Relaxed surfaces of BaLaYHfO6 (P21)

Miller indices refer to the conventional cell with roughly a = 5.9 Å, b = 6.0 Å, c = 8.4 Å, beta = 90.1°. A slab's termination, or an adsorbate's site, needn't be the most stable one. Unless it was free, the lattice is the bulk crystal's, which may come from another functional.

A (001) slab (4 Ba, 4 Hf, 4 La, 24 O and 4 Y atoms), relaxed in r2SCAN with the first 18 atoms held:
40
Lattice="5.8901 0 0 0 5.9794 0 0 0 30.9375" pbc="T T F"
Hf 1.474 0.023 12.25
Y 4.449 3.027 12.296
O 5.648 1.129 12.444
O 0.414 4.216 12.465
O 1.836 0.084 14.3
Ba 1.462 2.877 14.425
Ba 4.501 5.867 14.427
O 4.128 3.074 14.552
O 5.55 1.227 16.386
O 0.316 4.119 16.407
Y 1.515 0.037 16.555
Hf 4.489 3.013 16.602
O 2.808 1.809 17.094
O 3.296 4.681 17.085
O 5.056 2.781 18.628
La 4.452 0.299 18.671
La 1.536 3.289 18.666
O 0.932 5.771 18.709
O 5.482 1.242 7.932
O 0.276 4.132 7.967
Y 1.4 0.065 8.094
Hf 4.565 3.013 8.277
O 3.194 4.587 8.643
O 2.84 1.727 8.689
La 4.368 0.252 10.12
La 1.595 3.284 10.13
O 5.038 2.831 10.156
O 0.924 5.82 10.185
O 3.136 4.77 11.731
O 2.692 1.669 11.765
O 2.612 1.757 20.315
O 3.23 4.871 20.311
Hf 1.475 0.019 20.763
Y 4.484 3.019 20.801
O 5.58 1.048 20.932
O 0.508 4.154 20.953
O 1.83 0.157 22.763
Ba 4.387 5.815 22.847
Ba 1.585 2.847 22.855
O 4.105 3.188 22.956

A (100) slab (4 Ba, 4 Hf, 4 La, 24 O and 4 Y atoms), relaxed in r2SCAN:
40
Lattice="5.9794 0 0 0 8.4859 0 0 0 27.2172" pbc="T T F"
O 5.099 1.836 8.266
O 4.873 6.665 8.365
Ba 0.056 4.273 8.706
O 3.038 4.376 8.914
O 2.551 8.401 9.087
La 0.131 0.006 9.199
Y 3.176 2.117 9.159
Hf 3.144 6.398 9.314
O 1.204 6.182 10.197
O 1.181 2.32 10.407
O 4.118 2.123 11.085
O 3.955 6.419 11.089
O 5.788 0.048 11.638
Hf 0.018 2.116 12.038
Y 0.039 6.347 12.048
Ba 2.842 4.198 12.066
La 3.299 0.045 12.362
O 5.937 4.135 12.472
O 1.632 1.633 13.319
O 1.728 6.932 13.433
O 4.718 1.604 13.784
O 4.622 6.904 13.899
O 2.947 4.402 14.745
La 0.309 0.006 14.855
Y 3.029 2.189 15.169
Ba 5.832 4.339 15.151
Hf 3.008 6.421 15.179
O 2.798 0.003 15.579
O 0.965 2.118 16.128
O 1.129 6.413 16.132
O 4.171 6.217 16.811
O 4.193 2.355 17.02
Hf 0.155 2.138 17.903
La 3.12 0.045 18.018
O 5.54 0.135 18.13
Y 0.187 6.42 18.058
O 0.048 4.161 18.304
Ba 3.046 4.264 18.511
O 1.883 1.872 18.852
O 2.109 6.701 18.951

A (110) slab (6 Ba, 6 Hf, 6 La, 36 O and 6 Y atoms), relaxed in r2SCAN with the first 20 atoms held:
60
Lattice="8.3933 0 0 -0.0172 8.4859 0 0 0 26.7592" pbc="T T F"
O 3.61 1.598 12.127
Ba 5.301 4.257 12.096
O 6.99 6.239 12.147
Ba 1.038 4.259 12.163
O 6.99 2.298 12.293
O 3.595 6.927 12.3
La 1.383 0.018 12.408
La 5.559 0.013 12.429
O 7.751 0.059 13.74
O 1.256 6.222 13.846
O 1.118 2.28 13.855
O 3.57 4.388 14.133
Y 3.311 2.133 14.333
Hf 7.518 2.086 14.302
Hf 3.273 6.438 14.343
Y 7.5 6.392 14.332
O 7.309 4.137 14.599
O 2.71 8.465 14.58
O 5.481 1.595 14.656
O 5.298 6.923 14.663
Ba 1.068 4.264 7.887
O 2.838 5.975 7.92
O 7.704 1.444 8.027
Ba 4.81 4.27 7.964
O 2.736 2.365 8.06
O 7.697 6.997 8.138
La 1.15 0.045 8.378
La 5.744 0.009 8.39
O 3.549 0.048 9.474
O 5.276 2.275 9.567
O 5.419 6.199 9.585
O 7.794 4.384 9.896
Hf 3.265 2.055 10.061
Y 3.242 6.406 10.096
Y 7.45 2.187 10.161
Hf 7.425 6.381 10.155
O 3.105 4.12 10.34
O 1.222 1.544 10.383
O 1.039 6.961 10.39
O 6.851 8.46 10.386
O 7.88 1.732 16.331
Ba 1.16 4.275 16.427
O 2.96 6.234 16.368
O 7.886 6.749 16.442
O 2.996 2.36 16.458
Ba 5.344 4.282 16.498
La 1.353 0.017 16.82
La 5.527 0.039 16.756
O 3.478 0.075 18.051
O 5.371 2.107 18.105
O 5.499 6.42 18.077
O 7.589 4.378 18.224
Hf 3.317 2.198 18.37
Hf 7.572 6.428 18.356
Y 7.58 2.15 18.509
Y 3.316 6.331 18.536
O 7.283 8.455 18.497
O 1.345 1.799 18.61
O 3.3 4.162 18.645
O 1.158 6.709 18.628

A (010) slab (4 Ba, 4 Hf, 4 La, 24 O and 4 Y atoms), relaxed in r2SCAN with the first 16 atoms held:
40
Lattice="5.8901 0 0 -0.0245 8.4859 0 0 0 27.2944" pbc="T T F"
O 0.858 8.445 11.98
Ba 4.452 4.242 12.076
Y 1.466 2.113 12.226
Hf 1.425 6.419 12.211
O 1.787 4.369 12.273
La 4.378 8.483 12.488
O 5.599 6.224 13.318
O 5.501 2.283 13.415
O 2.618 6.903 13.879
O 2.759 1.575 13.997
O 5.007 0.041 14.97
Ba 1.413 4.244 15.066
Hf 4.44 2.067 15.201
Y 4.4 6.373 15.215
O 4.079 4.117 15.262
La 1.487 0.002 15.477
O 2.566 1.804 8.416
O 2.343 6.66 8.355
Ba 1.445 4.222 8.884
O 4.978 0.104 8.993
O 4.196 4.116 9.24
Y 4.25 6.445 9.262
Hf 4.274 2.024 9.385
La 1.401 8.465 9.39
O 0.25 2.321 10.355
O 0.295 6.165 10.498
O 3.367 1.669 11.108
O 3.189 6.885 11.133
O 0.28 2.204 16.372
O 0.392 6.237 16.401
O 3.236 1.63 16.911
O 3.173 6.757 17.138
O 1.161 8.429 18.026
Hf 1.32 6.334 18.096
Y 1.366 2.162 18.209
Ba 4.415 4.236 18.19
La 4.642 0.014 18.299
O 1.781 4.358 18.323
O 5.529 6.439 19.143
O 5.331 1.971 19.181
